Relaxed surfaces of NaAlMn3O8 (P21)

Miller indices refer to the conventional cell with roughly a = 9.7 Å, b = 5.7 Å, c = 9.7 Å, beta = 90.2°. A slab's termination, or an adsorbate's site, needn't be the most stable one. Unless it was free, the lattice is the bulk crystal's, which may come from another functional.

A (001) slab (8 Al, 24 Mn, 8 Na and 64 O atoms), relaxed in r2SCAN:
104
Lattice="5.6824 0 0 0 9.8084 0 0 0 33.6652" pbc="T T F"
O 0.002 8.055 7.645
O 2.832 8.09 7.659
Na 2.841 4.887 7.995
O 1.417 0.339 8.689
O 4.257 0.335 8.691
O 1.442 2.748 8.735
O 4.229 2.741 8.747
Mn 1.398 8.21 8.781
Mn 4.277 8.199 8.761
Al 2.837 1.455 8.949
Mn 5.677 1.5 8.868
O 1.453 6.343 9.217
O 4.222 6.34 9.215
O 5.674 8.22 10.128
O 2.843 8.245 10.195
O 2.841 4.407 10.416
O 5.671 4.402 10.434
Al 5.68 6.327 10.442
Mn 2.833 6.411 10.489
Mn 1.421 3.24 10.623
Mn 4.25 3.222 10.643
O 0.005 1.874 10.652
O 2.823 1.899 10.724
O 1.4 6.399 11.686
O 4.275 6.441 11.693
Na 4.359 8.957 11.853
Na 1.523 0.463 12.285
O 1.417 3.343 12.462
O 4.257 3.371 12.467
Mn 4.258 6.525 13.543
Mn 1.416 6.552 13.513
O 2.846 7.846 13.474
O 5.67 7.811 13.508
Mn 5.678 3.448 13.672
Al 2.837 3.495 13.682
O 0.001 5.328 13.737
O 2.832 5.337 13.729
O 0.01 1.541 13.923
O 2.827 1.563 13.947
O 4.278 3.383 14.944
O 1.396 3.392 14.952
Mn 1.435 1.492 15.225
Mn 4.241 1.474 15.198
O 1.41 9.443 15.178
O 4.268 9.435 15.191
O 1.441 6.968 15.391
O 4.234 6.959 15.407
Al 5.682 8.229 15.392
Mn 2.836 8.254 15.352
O 2.846 1.577 16.42
O 5.672 1.584 16.432
Na 5.662 4.177 16.759
Na 2.821 5.718 16.906
O 0.005 8.319 17.245
O 2.83 8.312 17.233
Mn 5.677 1.642 18.313
Al 2.841 1.667 18.273
O 1.392 2.937 18.258
O 4.282 2.928 18.275
Mn 4.276 8.404 18.44
O 1.427 0.461 18.474
O 4.251 0.453 18.487
Mn 1.399 8.422 18.467
O 1.437 6.513 18.721
O 4.238 6.504 18.713
O 5.668 8.333 19.718
O 2.851 8.355 19.742
O 2.842 4.568 19.928
O 5.673 4.559 19.936
Mn 2.837 6.448 19.993
Al 5.678 6.401 19.983
Mn 1.416 3.371 20.122
O 0.005 2.05 20.192
O 2.829 2.085 20.158
Mn 4.258 3.344 20.152
O 1.416 6.525 21.198
O 4.259 6.553 21.203
Na 4.364 9.433 21.38
Na 1.518 0.939 21.813
O 1.434 3.455 21.972
O 4.241 3.496 21.979
O 5.664 7.997 22.942
Mn 1.409 6.674 23.022
Mn 4.262 6.656 23.042
O 2.846 8.022 23.013
Mn 5.674 3.485 23.177
Al 2.839 3.569 23.223
O 0 5.489 23.25
O 2.83 5.494 23.231
O 0.002 1.651 23.47
O 2.833 1.676 23.537
O 1.381 3.556 24.45
O 4.294 3.553 24.448
Al 5.678 8.441 24.716
Mn 2.836 8.396 24.797
Mn 1.436 1.697 24.904
Mn 4.239 1.686 24.884
O 4.283 7.148 24.93
O 1.388 7.155 24.918
O 1.416 9.561 24.974
O 4.258 9.556 24.976
Na 0 5.009 25.67
O 2.844 1.841 26.02
O 5.673 1.806 26.006

A (100) slab (8 Al, 24 Mn, 8 Na and 64 O atoms), relaxed in r2SCAN with the first 52 atoms held:
104
Lattice="5.6824 0 0 0 9.5119 0 0 0 33.6057" pbc="T T F"
O 1.428 3.109 12.301
O 4.252 3.112 12.295
Na 1.489 9.43 12.611
O 5.674 5.149 13.445
O 2.846 5.162 13.438
Mn 1.436 6.361 13.362
Mn 4.241 6.383 13.352
O 2.831 7.639 13.44
O 0.007 7.661 13.422
Al 2.841 3.31 13.505
Mn 5.678 3.27 13.477
O 0.009 1.392 13.873
O 2.827 1.418 13.911
O 1.396 3.309 14.78
O 4.282 3.292 14.771
Mn 4.261 1.421 15.161
Mn 1.417 1.451 15.191
O 1.4 6.608 15.26
O 4.278 6.613 15.255
Mn 5.679 7.897 15.335
O 1.424 9.095 15.253
O 4.255 9.087 15.29
Al 2.838 7.879 15.385
Na 5.668 4.807 16.033
O 2.846 1.621 16.388
O 5.673 1.62 16.376
O 0.004 7.801 17.218
O 2.831 7.801 17.229
Na 2.827 4.615 17.573
Al 5.68 1.542 18.221
O 1.414 0.334 18.316
Mn 2.838 1.524 18.271
O 4.241 2.814 18.346
O 4.265 0.327 18.353
O 1.437 2.808 18.351
Mn 1.419 8 18.444
Mn 4.258 7.971 18.414
O 1.44 6.129 18.835
O 4.237 6.113 18.826
O 2.85 8.03 19.733
O 5.668 8.004 19.695
Al 0 6.112 20.1
Mn 2.836 6.151 20.128
O 2.848 1.761 20.183
O 5.672 1.783 20.166
Mn 4.278 3.061 20.244
O 0.005 4.26 20.168
O 2.833 4.273 20.161
Mn 1.4 3.038 20.254
Na 4.33 9.504 20.995
O 1.411 6.309 21.311
O 4.269 6.313 21.305
O 2.835 7.706 7.378
O 0.006 7.757 7.364
Na 2.834 4.803 7.765
O 1.411 0.371 8.288
O 4.269 0.363 8.314
O 1.429 2.76 8.541
O 4.25 2.758 8.533
Mn 4.272 7.94 8.469
Mn 1.409 7.96 8.489
Al 0 1.482 8.633
Mn 2.838 1.483 8.603
O 4.235 6.127 9.05
O 1.446 6.137 9.052
O 5.676 8.067 9.836
O 2.847 8.078 9.892
O 2.837 4.289 10.343
Al 0.004 6.222 10.278
Mn 2.836 6.265 10.308
O 2.847 1.755 10.403
O 5.674 1.785 10.442
O 0.001 4.296 10.361
Mn 1.398 3.107 10.462
Mn 4.281 3.111 10.458
Na 4.344 9.108 11.379
O 1.404 6.372 11.518
O 4.279 6.412 11.511
O 1.438 3.01 22.095
O 4.245 3.049 22.088
Na 1.503 0.313 22.226
Mn 1.44 6.311 23.148
Mn 4.239 6.314 23.144
O 2.842 5.126 23.244
O 2.833 7.637 23.164
O 0.006 7.666 23.203
Al 2.845 3.2 23.328
Mn 5.677 3.157 23.298
O 5.678 5.132 23.263
O 0.006 1.344 23.714
O 2.835 1.354 23.769
O 1.394 3.295 24.556
O 4.287 3.284 24.554
Al 2.841 7.94 24.973
Mn 5.679 7.938 25.002
Mn 1.43 1.482 25.137
Mn 4.25 1.461 25.117
O 1.409 6.663 25.073
O 4.27 6.661 25.065
O 1.427 9.059 25.292
O 4.252 9.051 25.318
Na 5.676 4.618 25.84
O 2.847 1.665 26.242
O 5.676 1.715 26.228

A (101) slab (8 Al, 24 Mn, 8 Na and 64 O atoms), relaxed in r2SCAN:
104
Lattice="5.6824 0 0 0 13.6001 0 0 0 27.8109" pbc="T T F"
O 4.215 2.242 7.471
O 1.464 2.251 7.463
O 0.026 8.943 7.483
O 2.814 8.99 7.463
Na 2.836 0.284 7.695
Na 1.466 6.98 7.676
Mn 2.84 2.986 8.337
Mn 4.271 9.709 8.336
Al 0.001 2.928 8.358
Mn 1.41 9.777 8.362
O 4.302 4.122 8.903
O 1.376 4.153 8.88
O 2.852 10.919 8.879
O 5.665 10.884 8.88
O 0.011 6.346 9.468
O 2.823 6.339 9.495
O 1.441 13.116 9.511
O 4.238 13.119 9.505
O 1.435 8.637 9.738
O 0.009 1.82 9.794
O 2.832 1.839 9.751
O 4.247 8.657 9.766
Mn 4.245 5.348 10.249
Mn 1.43 5.341 10.287
Mn 2.841 12.133 10.326
Al 5.678 12.112 10.266
Mn 1.4 1.004 10.701
Mn 4.279 1.016 10.679
Al 2.84 7.842 10.713
Mn 5.678 7.821 10.668
O 2.846 4.517 11.162
O 5.673 4.527 11.196
O 1.412 11.301 11.182
O 4.268 11.321 11.212
O 2.85 0.065 11.546
O 5.672 0.057 11.517
O 1.391 6.893 11.51
O 4.286 6.893 11.498
O 1.428 2.312 12.025
O 4.252 2.318 12.01
O 0.004 9.13 12.025
O 2.832 9.128 12.035
Mn 5.677 3.338 12.641
Al 2.842 3.384 12.626
Mn 1.418 10.199 12.668
Mn 4.259 10.159 12.67
Na 5.666 6.238 13.366
Na 4.324 13.085 13.435
O 1.398 4.342 13.464
O 4.28 4.325 13.471
O 5.67 11.141 13.481
O 2.849 11.186 13.483
O 0.008 2.414 14.328
O 2.828 2.459 14.33
O 1.438 9.275 14.34
O 4.239 9.258 14.347
Na 1.483 0.515 14.376
Na 2.825 7.362 14.445
Mn 1.418 3.441 15.141
Mn 4.259 3.401 15.143
Al 0.001 10.216 15.185
Mn 2.836 10.262 15.17
O 2.846 4.47 15.786
O 5.673 4.472 15.776
O 1.411 11.282 15.801
O 4.27 11.289 15.786
O 1.445 6.707 16.313
O 4.232 6.707 16.301
O 0.009 13.535 16.265
O 2.83 13.543 16.294
O 1.427 2.279 16.599
O 4.253 2.299 16.629
O 0.004 9.084 16.649
O 2.832 9.073 16.615
Mn 2.837 5.779 17.143
Al 5.681 5.758 17.098
Mn 1.438 12.584 17.132
Mn 4.241 12.596 17.11
Mn 0 1.467 17.485
Al 2.837 1.488 17.544
Mn 4.271 8.26 17.524
Mn 1.403 8.252 17.562
O 1.406 4.943 18.045
O 2.85 11.78 18.017
O 4.276 4.963 18.072
O 5.673 11.762 18.06
O 1.397 0.481 18.306
O 4.282 0.484 18.3
O 2.853 7.254 18.343
O 5.665 7.261 18.316
O 0.011 2.681 18.932
O 2.824 2.716 18.931
O 4.217 9.447 18.931
O 1.461 9.478 18.908
Mn 4.251 3.823 19.449
Mn 1.43 3.891 19.475
Mn 5.681 10.614 19.474
Al 2.842 10.672 19.453
Na 4.307 6.62 20.135
Na 5.678 13.316 20.116
O 5.656 4.61 20.348
O 2.867 4.657 20.327
O 4.305 11.349 20.348
O 1.374 11.358 20.34

A (10-1) slab (8 Al, 24 Mn, 8 Na and 64 O atoms), relaxed in r2SCAN with the first 44 atoms held:
104
Lattice="5.6824 0 0 0 13.7258 0 0 0 27.9001" pbc="T T F"
O 1.411 4.76 11.449
O 4.269 4.767 11.447
O 5.673 11.66 11.443
O 1.396 0.256 11.533
O 4.282 0.251 11.515
O 5.668 7.1 11.529
O 2.846 11.652 11.452
O 2.85 7.092 11.575
O 2.846 2.511 11.918
O 5.674 2.497 11.914
O 4.265 9.343 11.902
O 1.414 9.375 11.881
Mn 1.436 3.404 12.722
Mn 4.241 3.428 12.731
Mn 2.838 10.239 12.7
Al 5.68 10.287 12.678
Na 5.668 0.409 13.48
Na 4.33 7.22 13.511
O 2.831 4.243 13.69
O 0.007 4.271 13.693
O 1.437 11.08 13.673
O 4.241 11.088 13.674
O 1.4 2.221 14.226
O 4.278 2.228 14.227
O 2.848 9.038 14.207
O 5.672 9.066 14.21
Na 1.489 6.088 14.389
Na 2.827 12.9 14.42
Al 2.838 3.021 15.222
Mn 5.679 3.069 15.2
Mn 1.4 9.881 15.169
Mn 4.278 9.904 15.178
O 4.255 3.934 16.019
O 1.424 3.966 15.998
O 0.005 10.798 15.982
O 2.833 10.811 15.986
O 0.009 6.217 16.326
O 0.004 1.657 16.449
O 2.827 6.209 16.371
O 1.44 13.057 16.386
O 4.237 13.052 16.367
O 2.831 1.649 16.457
O 1.428 8.542 16.453
O 4.252 8.549 16.451
O 0.025 2.419 7.482
O 2.816 2.463 7.467
O 1.431 9.386 7.467
O 4.243 9.374 7.477
Na 1.504 0.368 7.757
Na 2.818 7.336 7.763
Mn 4.272 3.1 8.403
Mn 1.409 3.165 8.43
Mn 5.679 9.958 8.358
Al 2.836 10.071 8.473
O 2.85 4.213 9.097
O 5.669 4.19 9.097
O 1.433 11.106 9.105
O 4.244 11.082 9.124
O 0.015 13.308 9.536
O 1.446 6.413 9.592
O 4.229 6.415 9.574
O 2.822 13.3 9.582
O 1.439 1.884 9.676
O 4.243 1.895 9.698
O 0.005 8.727 9.683
O 2.829 8.719 9.695
Al 5.68 5.474 10.433
Mn 1.417 12.361 10.444
Mn 4.261 12.366 10.412
Mn 2.84 5.488 10.473
Mn 5.676 1.128 10.639
Mn 4.257 7.981 10.635
Al 2.841 1.139 10.693
Mn 1.421 7.978 10.68
Mn 4.262 5.33 17.22
Al 0 12.169 17.208
Mn 1.416 5.327 17.265
Mn 2.834 12.18 17.261
Mn 5.681 7.821 17.427
Mn 1.419 0.942 17.488
Mn 4.258 0.947 17.456
Al 2.839 7.834 17.467
O 2.847 4.582 18.217
O 5.67 4.59 18.205
O 1.402 11.414 18.203
O 4.281 11.424 18.224
O 5.664 0.008 18.318
O 1.388 6.894 18.326
O 4.287 6.895 18.308
O 2.856 0.001 18.364
O 1.403 2.227 18.776
O 4.274 2.202 18.795
O 0.009 9.096 18.803
O 2.828 9.118 18.803
Al 5.677 3.237 19.427
Mn 2.837 3.351 19.542
Mn 4.25 10.144 19.47
Mn 1.431 10.209 19.497
Na 5.66 5.972 20.138
Na 4.345 12.94 20.143
O 1.402 3.934 20.423
O 4.272 3.923 20.433
O 5.657 10.845 20.434
O 2.867 10.89 20.418
